Relaxed crystal structures

CaB2C6 (Fmm2), relaxed in HSEsol:
{"group": "Fmm2", "cell": {"a": 5.116, "b": 8.804, "c": 8.966}, "sites": [["Ca", "4a", 0, 0, 0], ["B", "8c", 0, 0.2419, 0.3363], ["C", "8b", 0.25, 0.25, 0.0847], ["C", "8b", 0.25, 0.25, 0.4242], ["C", "8c", 0, 0.248, 0.1649]]}
